Relaxed point defects in Pb4HfTi3O12 (I4mm)

Each is one defect in a periodic cell, named by the atoms that it adds and removes. Nearby atoms may have rearranged, and its site needn't be the most stable one. Unless it was free, the lattice is the bulk crystal's, which may come from another functional.

One O vacancy (Hf4O47Pb16Ti12, charge +2), loosely relaxed in r2SCAN:
79
Lattice="-7.8724 7.8724 0 7.8724 7.8724 0 0 7.8724 -8.5682" pbc="T T T"
Ti -3.95 11.809 -8.406
Ti 0.013 11.81 -8.437
Ti 3.978 11.808 -8.41
Ti -3.934 15.744 -8.389
Ti 3.938 15.746 -8.39
Hf 0.004 7.841 -8.271
Hf 0.003 15.777 -8.272
O -1.981 11.809 -8.069
O 1.978 11.809 -8.067
O -0.025 17.816 -8.056
O -0.007 9.905 -8.016
O -0.005 13.714 -8.015
O -3.94 13.768 -8.017
O 3.936 13.773 -8.017
O -5.834 15.729 -7.98
O 5.833 15.737 -7.967
O -2.04 15.75 -7.966
O 2.038 15.762 -7.98
O -3.934 17.717 -8.02
O 3.934 17.722 -8.017
O -1.968 19.684 -7.965
O 1.947 19.68 -7.981
O -0.02 21.547 -8.049
Ti 0.02 19.681 -7.727
Pb -1.995 9.926 -6.462
Pb 2.024 9.93 -6.46
Pb -1.996 13.695 -6.463
Pb 2.023 13.688 -6.458
Pb -5.686 13.816 -6.356
Pb 5.717 13.804 -6.371
Pb -2.152 17.684 -6.373
Pb 2.187 17.676 -6.355
O -0.001 7.866 -5.907
O -3.909 11.807 -5.922
O -0.005 11.809 -5.938
O 3.871 11.809 -5.915
O -0.003 15.757 -5.907
O 0.001 19.679 -5.878
O -3.948 15.743 -5.844
O 3.922 15.747 -5.845
Ti 0.003 11.811 -4.18
Ti -3.931 7.87 -4.065
Ti 0.006 7.881 -4.124
Ti 3.942 7.874 -4.065
Ti 0.005 15.741 -4.124
Ti 0.002 3.94 -3.989
Hf -3.895 11.808 -3.956
Hf 3.903 11.807 -3.952
O 0.002 5.891 -3.735
O -1.959 7.862 -3.724
O 1.956 7.86 -3.722
O -3.914 9.772 -3.672
O -0.001 9.835 -3.738
O 3.901 9.771 -3.669
O -5.955 11.807 -3.683
O 5.957 11.807 -3.697
O -3.913 13.843 -3.672
O -0.001 13.777 -3.74
O 3.901 13.844 -3.67
O -1.958 15.754 -3.725
O 1.956 15.755 -3.722
O 0.003 17.72 -3.732
O -1.845 11.806 -3.613
O 1.843 11.806 -3.594
Pb -1.886 5.968 -2.118
Pb 1.91 5.965 -2.12
Pb -1.916 9.711 -2.131
Pb 1.933 9.715 -2.131
Pb -5.965 9.782 -2.121
Pb 5.988 9.779 -2.12
Pb -1.915 13.907 -2.134
Pb 1.931 13.903 -2.133
O -0.006 3.937 -1.66
O -0.014 7.861 -1.667
O -0.013 15.756 -1.666
O -3.937 7.87 -1.594
O 3.935 7.872 -1.594
O -3.907 11.81 -1.619
O 3.899 11.809 -1.615

One Hf vacancy (Hf3O48Pb16Ti12, charge -4), loosely relaxed in r2SCAN:
79
Lattice="-7.8724 7.8724 0 7.8724 7.8724 0 0 7.8724 -8.5682" pbc="T T T"
Ti -3.93 11.806 -8.392
Ti 0.004 11.815 -8.388
Ti 3.938 11.808 -8.393
Ti -3.928 15.744 -8.39
Ti 3.934 15.746 -8.39
Ti 0.005 19.675 -8.391
Hf 0.002 15.743 -8.197
O 0.002 10 -8.014
O -1.986 11.835 -8.04
O 1.983 11.841 -8.042
O -3.908 13.759 -8.04
O 3.908 13.76 -8.039
O -5.743 15.744 -8.018
O 5.746 15.745 -8.012
O -3.905 17.73 -8.042
O 3.901 17.727 -8.044
O 1.982 19.65 -8.041
O -1.985 19.653 -8.04
O 0.001 21.488 -8.016
O -0.012 13.717 -7.919
O -2.028 15.744 -7.912
O 2.026 15.74 -7.929
O -0.009 17.771 -7.921
Pb -1.813 9.691 -6.592
Pb 1.839 9.698 -6.595
Pb -6.034 13.912 -6.601
Pb 6.049 13.911 -6.601
Pb -2.074 13.659 -6.405
Pb 2.093 13.663 -6.405
Pb -2.073 17.827 -6.407
Pb 2.093 17.828 -6.404
O -3.951 11.806 -5.94
O 3.93 11.816 -5.94
O -0.001 15.746 -5.902
O -0.009 11.789 -5.815
O -3.962 15.743 -5.813
O 3.941 15.741 -5.819
O -0.007 19.697 -5.817
O -0.014 7.884 -5.731
Ti 0.003 3.942 -4.052
Ti -3.929 7.872 -4.053
Ti 0.003 11.803 -4.051
Ti 0.003 15.744 -4.083
Ti 0.003 7.873 -3.957
Ti 3.934 7.872 -4.05
Hf -3.935 11.807 -3.988
Hf 3.938 11.808 -3.988
O 0 13.763 -3.755
O -1.979 15.743 -3.753
O 1.981 15.742 -3.758
O 0.001 17.725 -3.755
O -0.002 5.915 -3.657
O -1.959 7.873 -3.655
O 1.956 7.872 -3.655
O -3.931 9.778 -3.657
O 0 9.829 -3.65
O 3.923 9.779 -3.657
O -5.966 11.82 -3.651
O -1.908 11.796 -3.658
O 1.908 11.795 -3.653
O 5.966 11.818 -3.658
O -3.951 13.836 -3.656
O 3.945 13.837 -3.656
Pb -1.94 5.93 -2.122
Pb 1.952 5.929 -2.122
Pb -1.939 9.818 -2.125
Pb 1.951 9.82 -2.123
Pb -6.114 9.627 -2.002
Pb 6.123 9.631 -2.004
Pb -1.752 13.99 -2
Pb 1.757 13.996 -1.997
O 0.002 15.744 -1.994
O -0.009 3.937 -1.605
O -3.94 7.871 -1.607
O -0.013 7.87 -1.606
O 3.929 7.87 -1.608
O -3.939 11.808 -1.605
O -0.008 11.803 -1.608
O 3.936 11.807 -1.605

One Ti vacancy (Hf4O48Pb16Ti11, charge -4), relaxed in r2SCAN:
79
Lattice="-7.8724 7.8724 0 7.8724 7.8724 0 0 7.8724 -8.5682" pbc="T T T"
Ti -3.895 11.754 -8.423
Ti -0.017 11.79 -8.356
Ti 3.977 11.863 -8.416
Ti -3.918 15.738 -8.356
Ti 3.973 15.747 -8.351
Ti -0.003 19.685 -8.366
Hf -0.023 7.881 -8.274
O -1.999 11.882 -8.083
O 3.869 13.742 -8.073
Hf 0.009 15.74 -8.101
O 5.815 15.725 -8.055
O 3.863 17.746 -8.09
O -1.996 19.612 -8.071
O -0.011 9.908 -7.961
O 1.971 11.771 -7.988
O -3.963 13.78 -7.995
O -5.846 15.742 -8.03
O -3.965 17.712 -7.99
O 1.971 19.72 -7.997
O -0.025 21.576 -7.991
O 0.016 13.699 -7.947
O 2.035 15.743 -7.938
O -2.038 15.754 -7.936
O 0.015 17.786 -7.935
Pb 2.137 13.659 -6.451
Pb 2.147 17.822 -6.453
Pb 2.091 9.879 -6.434
Pb -2.066 13.589 -6.424
Pb -5.791 13.754 -6.431
Pb -2.064 17.874 -6.428
O -0.127 7.832 -6.161
Pb 6.317 13.955 -5.979
O 3.882 11.737 -5.92
O -0.052 11.84 -5.861
O -3.986 11.88 -5.923
O -3.974 15.746 -5.902
O -0.005 15.74 -5.867
O 3.894 15.754 -5.894
O -0.056 19.688 -5.877
Pb -1.512 9.561 -5.818
Ti -0.001 3.881 -4.081
Ti -3.999 7.874 -4.112
Ti 3.934 7.873 -4.109
Ti 0 11.882 -4.072
Ti -0.012 15.747 -4.067
Hf -3.936 11.814 -3.954
Hf 3.935 11.803 -3.95
O -2.137 7.892 -3.763
O -0.09 10.005 -3.757
O -0.084 5.735 -3.745
O 2.114 7.869 -3.71
O -4.009 9.79 -3.711
O 3.957 9.775 -3.691
O 5.949 11.715 -3.707
O -5.976 11.786 -3.689
O 1.896 11.838 -3.685
O -1.925 11.905 -3.698
O -3.912 13.843 -3.69
O 0.009 13.823 -3.676
O 3.875 13.833 -3.712
O -1.943 15.747 -3.702
O 1.929 15.744 -3.675
O 0.011 17.673 -3.696
Pb 1.746 6.113 -2.292
Pb 1.742 9.629 -2.293
Pb -1.778 6.125 -2.223
Pb -1.784 9.64 -2.189
Pb -5.962 9.796 -2.107
Pb 5.934 9.757 -2.106
Pb 1.926 13.833 -2.106
Pb -1.957 13.87 -2.099
O -0.024 15.761 -1.703
O -0.003 3.871 -1.553
O -3.938 7.872 -1.557
O 3.976 7.867 -1.556
O -3.947 11.806 -1.635
O -0.005 11.836 -1.563
O 3.925 11.818 -1.641
O -0.067 7.882 -1.518

One Pb vacancy (Hf4O48Pb15Ti12, charge -2), loosely relaxed in r2SCAN:
79
Lattice="-7.8724 7.8724 0 7.8724 7.8724 0 0 7.8724 -8.5682" pbc="T T T"
Ti 3.887 11.747 -8.392
Ti -3.919 11.818 -8.407
Ti 0.062 11.785 -8.367
Ti -3.955 15.793 -8.367
Ti 3.953 15.727 -8.344
Ti -0.01 19.691 -8.344
Hf 0.051 7.921 -8.195
Hf 0.007 15.744 -8.225
O -0.105 9.924 -8.061
O 1.984 11.896 -8.133
O -5.817 15.637 -8.064
O -3.848 17.725 -8.127
O -2.001 11.819 -8.009
O -3.918 13.744 -8.013
O -0.026 13.712 -7.953
O 3.952 13.775 -8.001
O 5.845 15.739 -7.951
O 3.938 17.726 -7.99
O -1.968 19.691 -8.001
O 1.983 19.681 -7.992
O -0.008 21.589 -7.957
O -2.027 15.727 -7.946
O 2.038 15.741 -7.941
O -0.004 17.779 -7.936
Pb -1.983 9.942 -6.441
Pb 2.066 13.617 -6.43
Pb -5.792 13.739 -6.439
Pb -2.03 13.704 -6.427
Pb 5.829 13.689 -6.429
Pb -2.119 17.787 -6.433
Pb 2.064 17.801 -6.415
O 3.977 11.86 -5.97
O -0.011 7.859 -5.92
O -3.953 11.803 -5.903
O -0.055 11.836 -5.867
O -3.905 15.688 -5.868
O -0.006 15.741 -5.884
O 3.922 15.735 -5.826
O -0.002 19.675 -5.824
Ti 0.024 7.889 -4.152
Ti -0.003 3.942 -4.064
Ti -3.922 7.862 -4.065
Ti 3.928 7.876 -4.119
Ti 0.012 11.789 -4.117
Ti -0.004 15.733 -4.107
Hf 3.918 11.784 -4.021
Hf -3.926 11.813 -3.941
O 0.003 5.926 -3.722
O -1.945 7.869 -3.723
O 1.957 7.862 -3.719
O -3.946 9.771 -3.661
O -0.003 9.824 -3.719
O 3.951 9.769 -3.686
O -1.893 11.803 -3.667
O 1.902 11.821 -3.678
O 5.958 11.809 -3.678
O -3.942 13.848 -3.662
O 0 13.784 -3.715
O 3.935 13.826 -3.673
O -1.956 15.741 -3.715
O 1.952 15.74 -3.699
O 0.001 17.695 -3.7
O -5.969 11.804 -3.647
Pb 1.906 9.76 -2.157
Pb -1.89 5.967 -2.128
Pb 1.908 5.977 -2.119
Pb -5.976 9.757 -2.125
Pb -1.881 9.76 -2.121
Pb 5.997 9.757 -2.101
Pb 1.903 13.848 -2.11
Pb -1.873 13.86 -2.106
O -0.022 3.959 -1.575
O -3.915 7.861 -1.577
O 0.006 7.884 -1.621
O -3.923 11.811 -1.619
O 3.928 11.797 -1.625
O -0.018 15.731 -1.617
O 3.927 7.879 -1.544
O -0.003 11.805 -1.545

One interstitial O atom (Hf4O49Pb16Ti12, charge -2), loosely relaxed in r2SCAN:
81
Lattice="-7.8724 7.8724 0 7.8724 7.8724 0 0 7.8724 -8.5682" pbc="T T T"
Ti -3.906 11.79 -8.38
Ti 3.962 11.802 -8.379
Ti 4.211 15.733 -8.369
Ti 0.021 11.813 -8.343
Ti -3.978 15.734 -8.345
Ti 0.023 19.656 -8.342
Hf -0.238 7.863 -8.228
Hf 0.037 15.731 -8.234
O 1.994 11.808 -8.05
O -0.04 9.891 -7.952
O -1.974 11.834 -7.962
O -3.932 13.756 -7.996
O 4.017 13.776 -8.008
O -3.935 17.708 -8.005
O 4.014 17.689 -8.01
O -1.975 19.632 -7.967
O 1.997 19.667 -8.049
O -0.01 13.708 -7.934
O -5.866 15.73 -7.947
O -2.031 15.734 -7.936
O 2.053 15.731 -7.934
O -0.006 17.758 -7.95
O -0.047 21.577 -7.935
O 5.827 15.732 -7.127
Pb 2.003 9.852 -6.413
Pb -5.86 13.741 -6.418
Pb -2.039 13.723 -6.422
Pb 2.118 13.788 -6.413
Pb -2.046 17.745 -6.42
Pb 2.119 17.68 -6.407
Pb -1.997 9.99 -6.227
Pb 5.88 13.602 -6.228
O 0.177 7.875 -5.869
O -3.955 11.791 -5.921
O 3.914 11.792 -5.925
O 0.036 15.739 -5.885
O 0.046 19.673 -5.853
O 0.045 11.779 -5.848
O -3.946 15.738 -5.822
O 3.714 15.746 -5.744
Ti 0.052 3.92 -4.083
Ti 0.051 7.864 -4.098
Ti 0.05 11.801 -4.078
Ti 0.027 15.734 -4.091
Ti -3.949 7.862 -4.004
Ti 3.964 7.863 -4.047
Hf -3.952 11.792 -3.956
Hf 3.923 11.803 -3.962
O 5.986 11.884 -3.753
O 0.013 5.92 -3.736
O -1.937 7.865 -3.748
O 1.983 7.86 -3.712
O 0.019 9.805 -3.714
O 3.961 9.767 -3.661
O -1.887 11.709 -3.75
O -5.959 11.815 -3.676
O 1.915 11.778 -3.671
O -3.912 13.829 -3.671
O 0.027 13.773 -3.739
O 3.945 13.827 -3.653
O -1.927 15.736 -3.739
O 1.96 15.737 -3.695
O 0.026 17.696 -3.729
O -3.923 9.769 -3.638
Pb -1.841 5.931 -2.157
Pb -1.847 9.794 -2.152
Pb 5.977 9.804 -2.128
Pb -1.894 13.806 -2.131
Pb 1.994 6.048 -2.034
Pb -6.011 9.679 -2.023
Pb 1.996 9.681 -2.042
Pb 1.864 13.91 -2.026
O 0.059 7.852 -1.634
O 3.612 7.852 -1.587
O -3.876 11.819 -1.595
O 3.995 11.785 -1.595
O 0.326 15.727 -1.639
O -0.045 3.951 -1.537
O -4.008 7.858 -1.55
O -0.041 11.791 -1.535
O 5.897 7.869 -0.82

One interstitial O atom (Hf4O49Pb16Ti12, charge -1, atomic moments summing to 0.9 μB), loosely relaxed in r2SCAN:
81
Lattice="-7.8724 7.8724 0 7.8724 7.8724 0 0 7.8724 -8.5682" pbc="T T T"
Ti -3.916 11.796 -8.389
Ti 3.959 11.798 -8.389
Ti -3.959 15.735 -8.356
Ti 4.041 15.733 -8.368
Ti 0.027 11.812 -8.345
Ti 0.026 19.656 -8.348
Hf -0.103 7.859 -8.226
Hf 0.026 15.733 -8.226
O -1.976 11.82 -7.971
O 1.997 11.803 -8.028
O -3.931 13.757 -8.001
O 3.987 13.77 -8.002
O -2.03 15.734 -7.954
O -3.932 17.711 -8.003
O 3.987 17.697 -8.002
O -1.976 19.647 -7.973
O 1.996 19.664 -8.029
O -0.026 9.894 -7.943
O -0.002 13.706 -7.94
O -5.849 15.734 -7.937
O 2.047 15.736 -7.905
O 0 17.761 -7.939
O -0.026 21.573 -7.949
O 5.848 15.732 -7.24
Pb 2.028 9.876 -6.403
Pb -5.846 13.719 -6.407
Pb -2.039 13.726 -6.407
Pb 2.099 13.75 -6.391
Pb -2.039 17.741 -6.41
Pb 2.099 17.714 -6.388
Pb -1.996 10.039 -6.264
Pb 5.878 13.553 -6.272
O 0.151 7.864 -5.885
O -3.941 11.804 -5.919
O 3.931 11.796 -5.919
O -0.01 15.736 -5.873
O 0.027 11.788 -5.847
O -3.906 15.734 -5.818
O 3.787 15.736 -5.793
O 0.027 19.681 -5.849
Ti 0.044 3.923 -4.078
Ti 0.043 7.862 -4.116
Ti 0.044 11.802 -4.075
Ti 0.019 15.734 -4.082
Ti -3.934 7.863 -4.049
Ti 3.962 7.862 -4.046
Hf -3.941 11.794 -3.951
Hf 3.928 11.8 -3.95
O 0.014 5.918 -3.73
O -1.935 7.862 -3.744
O 1.981 7.863 -3.732
O -3.919 9.767 -3.659
O 0.014 9.805 -3.728
O 3.966 9.764 -3.652
O -1.886 11.737 -3.72
O -5.957 11.815 -3.687
O 1.915 11.779 -3.689
O 5.986 11.862 -3.723
O -3.908 13.831 -3.652
O 0.022 13.772 -3.725
O 3.952 13.829 -3.662
O -1.929 15.733 -3.659
O 1.967 15.734 -3.722
O 0.023 17.698 -3.725
Pb -1.849 5.949 -2.155
Pb -1.851 9.78 -2.153
Pb 1.95 6.024 -2.064
Pb -5.984 9.696 -2.059
Pb 1.948 9.701 -2.066
Pb 5.998 9.834 -2.128
Pb -1.876 13.764 -2.125
Pb 1.889 13.905 -2.056
O -4.001 7.859 -1.556
O 0.065 7.862 -1.625
O 3.59 7.859 -1.565
O -3.886 11.811 -1.603
O 3.988 11.787 -1.603
O 0.308 15.734 -1.642
O -0.031 3.941 -1.541
O -0.032 11.778 -1.543
O 5.875 7.868 -0.634

One interstitial Hf atom (Hf5O48Pb16Ti12, charge +4), loosely relaxed in r2SCAN:
81
Lattice="-7.8724 7.8724 0 7.8724 7.8724 0 0 7.8724 -8.5682" pbc="T T T"
Ti -0.052 11.914 -8.521
Ti 3.924 11.874 -8.48
Hf -0.066 15.671 -8.369
Ti 3.934 15.708 -8.422
Ti -0.04 19.663 -8.367
Hf 0 7.932 -8.293
O -0.053 10.006 -8.225
O 1.964 11.864 -8.17
O -0.122 17.703 -8.152
Ti -4.125 11.593 -8.103
O 3.943 13.777 -8.097
O 1.982 15.715 -8.11
Ti -4.027 15.982 -8.107
O -1.976 19.748 -8.058
O -1.989 11.895 -7.982
O 5.845 15.726 -8.012
O 3.934 17.623 -7.98
O -3.89 17.841 -7.995
O 1.908 19.531 -7.962
O 0.091 21.609 -7.954
O -2.069 15.615 -7.875
O -5.872 15.875 -7.915
O -4.085 13.731 -7.805
O -0.026 13.703 -7.827
Pb 5.798 13.731 -6.521
Pb -1.938 9.942 -6.424
Pb 1.956 10.139 -6.422
Pb 1.985 13.735 -6.432
Pb 1.914 17.541 -6.366
Pb -1.956 17.827 -6.399
Pb -5.965 13.727 -6.323
Pb -1.969 13.726 -6.185
O 0.109 8.174 -6.053
O -3.947 11.669 -5.993
O 0.067 19.481 -5.955
O 3.941 11.92 -5.91
O 3.905 15.652 -5.876
O 0.028 15.757 -5.896
O -3.923 15.878 -5.885
O 0.045 11.76 -5.802
Ti 0.219 8.128 -4.291
O 0.232 5.999 -4.175
Ti -7.731 11.6 -4.187
Ti -3.944 7.851 -4.121
Ti 3.978 7.924 -4.121
Ti 0.002 15.706 -4.098
Hf -3.906 11.778 -4.026
Ti 0.042 11.847 -4.037
Hf 3.997 11.87 -3.973
O -1.749 7.869 -3.914
O 2.047 7.977 -3.754
O 6.121 11.996 -3.783
O -3.892 13.849 -3.809
O 0.014 13.793 -3.751
O -1.914 15.763 -3.752
O -3.837 9.72 -3.674
O 0.097 9.89 -3.667
O 4.06 9.864 -3.651
O -5.919 11.785 -3.691
O -1.873 11.785 -3.691
O 1.992 11.9 -3.653
O 2.048 15.676 -3.745
O 0.052 17.667 -3.739
O 4.362 13.891 -3.557
Hf -1.366 6.063 -3.08
Pb 2.022 5.971 -2.175
Pb -5.825 9.624 -2.061
Pb 5.94 9.718 -2.073
Pb -1.892 9.795 -2.131
Pb 2.086 9.932 -2.059
Pb -1.936 13.821 -2.128
Pb 1.765 13.816 -1.996
O -0.266 7.394 -1.754
O -0.179 4.442 -1.718
O -3.896 11.817 -1.697
O 0.066 15.695 -1.704
O 3.998 7.912 -1.629
O 0.039 11.905 -1.578
O 3.86 11.762 -1.415
O -3.981 7.934 -1.349
Pb -2.74 5.83 -0.845

One interstitial Ti atom (Hf4O48Pb16Ti13, charge +4), loosely relaxed in r2SCAN:
81
Lattice="-7.8724 7.8724 0 7.8724 7.8724 0 0 7.8724 -8.5682" pbc="T T T"
Ti -3.964 15.741 -8.451
Ti -3.975 11.829 -8.438
Ti 0.063 11.831 -8.403
Ti 3.896 11.781 -8.441
Hf 0.032 15.739 -8.351
Ti 3.952 15.743 -8.364
Ti 0.063 19.648 -8.402
Hf -0.015 7.867 -8.24
O -1.969 11.875 -8.063
O -3.966 13.787 -8.063
O -2.027 15.739 -8.063
O -3.965 17.692 -8.064
O 3.954 17.743 -8.051
O -1.968 19.603 -8.066
O -0.022 9.927 -7.991
O 1.99 11.795 -8.022
O 0.05 13.726 -8.009
O 3.956 13.728 -8.045
O -5.867 15.741 -7.95
O 2.068 15.736 -7.968
O 0.054 17.753 -8.011
O 1.992 19.683 -8.019
O -0.017 21.552 -7.99
O 5.828 15.737 -7.686
Pb 2.053 9.87 -6.425
Pb -1.979 10.448 -6.433
Pb 5.885 13.157 -6.435
Pb -5.825 13.737 -6.424
Pb 2.065 13.733 -6.433
Pb -2.034 13.879 -6.435
Pb -2.032 17.6 -6.435
Pb 2.066 17.748 -6.433
O -3.848 11.807 -5.958
O 4.024 11.794 -5.955
O -0.101 11.798 -5.865
O -3.911 15.744 -5.878
O -0.037 15.74 -5.948
O -0.099 19.682 -5.868
O -0.123 7.868 -5.791
Ti -2.022 7.866 -5.711
O 3.978 15.74 -5.689
Ti -0.056 15.741 -4.157
Ti -0.001 3.929 -4.073
Ti 3.988 7.868 -4.1
Ti -0.001 11.811 -4.069
Hf -3.939 11.797 -3.969
Hf 3.934 11.81 -3.965
O -1.965 7.868 -3.86
Ti -4.15 7.865 -3.758
Ti 0.187 7.871 -3.828
O -1.954 15.739 -3.774
O 0.033 5.915 -3.685
O 2.018 7.867 -3.749
O 0.034 9.818 -3.683
O 3.944 9.771 -3.679
O -1.904 11.745 -3.675
O -5.973 11.801 -3.707
O 1.9 11.803 -3.704
O 5.969 11.861 -3.673
O -3.928 13.835 -3.682
O -0.021 13.778 -3.746
O 1.882 15.739 -3.713
O -0.021 17.7 -3.747
O -3.97 9.771 -3.617
O 3.903 13.835 -3.619
Pb -1.88 5.853 -2.103
Pb 2.001 5.874 -2.091
Pb 5.968 9.752 -2.11
Pb -6.079 9.858 -2.083
Pb -1.886 9.882 -2.103
Pb 2 9.865 -2.089
Pb 1.791 13.75 -2.079
Pb -1.91 13.857 -2.108
O 0.02 7.866 -1.77
O -3.987 7.868 -1.671
O -3.978 11.802 -1.654
O 3.895 11.808 -1.652
O 0.035 3.947 -1.605
O 0.04 11.789 -1.605
O -0.128 15.739 -1.609
O 4.067 7.865 -1.543

One interstitial Ti atom (Hf4O48Pb16Ti13, charge +3, atomic moments summing to 0.9 μB), loosely relaxed in r2SCAN:
81
Lattice="-7.8724 7.8724 0 7.8724 7.8724 0 0 7.8724 -8.5682" pbc="T T T"
Ti -3.973 11.818 -8.436
Ti 0.068 11.832 -8.404
Ti 3.899 11.791 -8.437
Ti -3.966 15.74 -8.436
Ti 3.967 15.742 -8.404
Ti 0.067 19.648 -8.404
Hf 0.042 15.739 -8.339
Hf -0.023 7.868 -8.249
O -1.969 11.887 -8.067
O 3.934 13.724 -8.058
O -3.961 13.79 -8.051
O -2.021 15.739 -8.051
O -3.96 17.688 -8.052
O 3.934 17.753 -8.06
O -1.968 19.591 -8.068
O -0.016 9.923 -7.987
O 1.988 11.781 -8.025
O 0.049 13.725 -8.011
O -5.867 15.74 -7.952
O 2.067 15.739 -7.96
O 0.05 17.754 -8.011
O 1.99 19.697 -8.024
O -0.014 21.557 -7.986
O 5.813 15.739 -7.817
Pb 2.052 9.879 -6.426
Pb -1.964 10.455 -6.418
Pb 5.907 13.157 -6.42
Pb -5.823 13.731 -6.425
Pb 2.081 13.742 -6.433
Pb -2.038 13.868 -6.446
Pb -2.036 17.61 -6.446
Pb 2.081 17.74 -6.434
O -3.873 11.812 -5.948
O -0.08 11.801 -5.856
O 3.999 11.793 -5.949
O -3.91 15.741 -5.873
O -0.032 15.74 -5.936
O -0.077 19.678 -5.858
Ti -2.05 7.868 -5.755
O -0.129 7.867 -5.791
O 3.937 15.739 -5.674
Ti 0.006 3.925 -4.066
Ti 3.971 7.868 -4.093
Ti 0.004 11.814 -4.064
Ti -0.049 15.74 -4.145
Hf -3.935 11.803 -3.965
Hf 3.937 11.803 -3.965
Ti -4.134 7.867 -3.763
O -1.951 7.865 -3.755
Ti 0.14 7.869 -3.849
O -1.956 15.739 -3.774
O 0.046 5.901 -3.688
O 2.005 7.867 -3.744
O 0.044 9.832 -3.685
O 3.941 9.771 -3.684
O -1.902 11.747 -3.679
O -5.967 11.79 -3.699
O 1.905 11.812 -3.698
O 5.971 11.859 -3.683
O -3.932 13.836 -3.684
O -0.019 13.784 -3.736
O 1.886 15.739 -3.69
O -0.019 17.695 -3.735
O -3.969 9.777 -3.61
O 3.902 13.829 -3.611
Pb -1.888 5.897 -2.127
Pb 1.985 5.89 -2.1
Pb -1.892 9.835 -2.124
Pb 1.986 9.848 -2.098
Pb 5.972 9.754 -2.11
Pb -6.069 9.855 -2.073
Pb 1.803 13.75 -2.073
Pb -1.904 13.854 -2.11
O 0.042 7.866 -1.75
O -3.993 7.866 -1.654
O -3.975 11.801 -1.65
O 0.045 3.933 -1.605
O 4.042 7.866 -1.59
O 0.046 11.8 -1.605
O 3.896 11.807 -1.65
O -0.118 15.74 -1.617

One interstitial Pb atom (Hf4O48Pb17Ti12, charge +4), loosely relaxed in r2SCAN:
81
Lattice="-7.8724 7.8724 0 7.8724 7.8724 0 0 7.8724 -8.5682" pbc="T T T"
Ti -0.015 11.849 -8.395
Ti 3.946 11.895 -8.447
Ti 3.96 15.7 -8.383
Ti -0.001 19.679 -8.373
Hf 0.021 7.904 -8.282
Hf -0.014 15.74 -8.267
O -0.028 9.955 -8.056
Ti -4.005 11.589 -8.096
O -1.983 11.888 -8.062
O 3.932 13.781 -8.064
O -2.061 15.607 -8.069
O -0.063 17.758 -8.06
O -1.955 19.76 -8.058
O 2.001 11.829 -8.038
O 2.042 15.746 -7.973
O 5.865 15.717 -8.007
Ti -3.984 16.04 -7.996
O 3.979 17.642 -8.01
O -3.871 17.85 -7.973
O 0.124 21.605 -7.976
O 0.024 13.713 -7.938
O 1.971 19.57 -7.946
O -4.06 13.756 -7.848
O -5.85 15.866 -7.837
Pb -1.914 9.854 -6.386
Pb 1.935 10.107 -6.351
Pb -5.95 13.709 -6.37
Pb -1.981 13.713 -6.394
Pb 2.034 13.736 -6.422
Pb 5.86 13.741 -6.409
Pb 1.957 17.619 -6.35
Pb -1.929 17.943 -6.358
O 0.012 8.023 -5.983
O -3.883 11.71 -6.036
O -0.019 15.783 -5.963
O 0.013 19.573 -5.962
O -0.013 11.759 -5.889
O 4.001 11.921 -5.92
O 3.988 15.654 -5.871
O -3.839 15.867 -5.947
Ti 4.002 7.941 -4.163
Ti 0.14 8.017 -4.216
Ti -7.76 11.667 -4.194
Ti 0.013 15.756 -4.169
Ti -3.889 7.856 -4.121
Hf -3.895 11.775 -4.062
Ti 0.005 11.808 -4.115
O 0.306 5.925 -4.015
Hf 3.984 11.858 -3.985
O -1.853 7.782 -3.753
O 2.052 7.999 -3.836
O -5.908 11.664 -3.81
O -3.922 13.848 -3.811
O 0.009 13.79 -3.808
O 1.958 15.82 -3.827
O -0.063 17.692 -3.797
O -3.822 9.736 -3.684
O 0.005 9.847 -3.745
O 4.056 9.834 -3.668
O -1.879 11.801 -3.696
O 1.925 11.768 -3.736
O 6.06 11.958 -3.732
O -1.94 15.737 -3.747
O 3.89 13.877 -3.517
Pb -1.031 5.934 -2.442
Pb -1.947 13.848 -2.171
Pb 2.227 6.042 -2.139
Pb -5.881 9.707 -2.132
Pb -1.903 9.761 -2.14
Pb 5.979 9.764 -2.122
Pb 1.986 9.865 -2.117
Pb 1.534 13.809 -2.134
O 0.096 7.73 -1.702
O -3.938 11.859 -1.677
O 0.048 15.717 -1.694
O 0.039 4.092 -1.638
O 3.934 7.838 -1.603
O 0.058 11.877 -1.591
O 3.861 11.794 -1.489
O -4.082 8.011 -1.365
Pb -3.375 6.001 -1.268
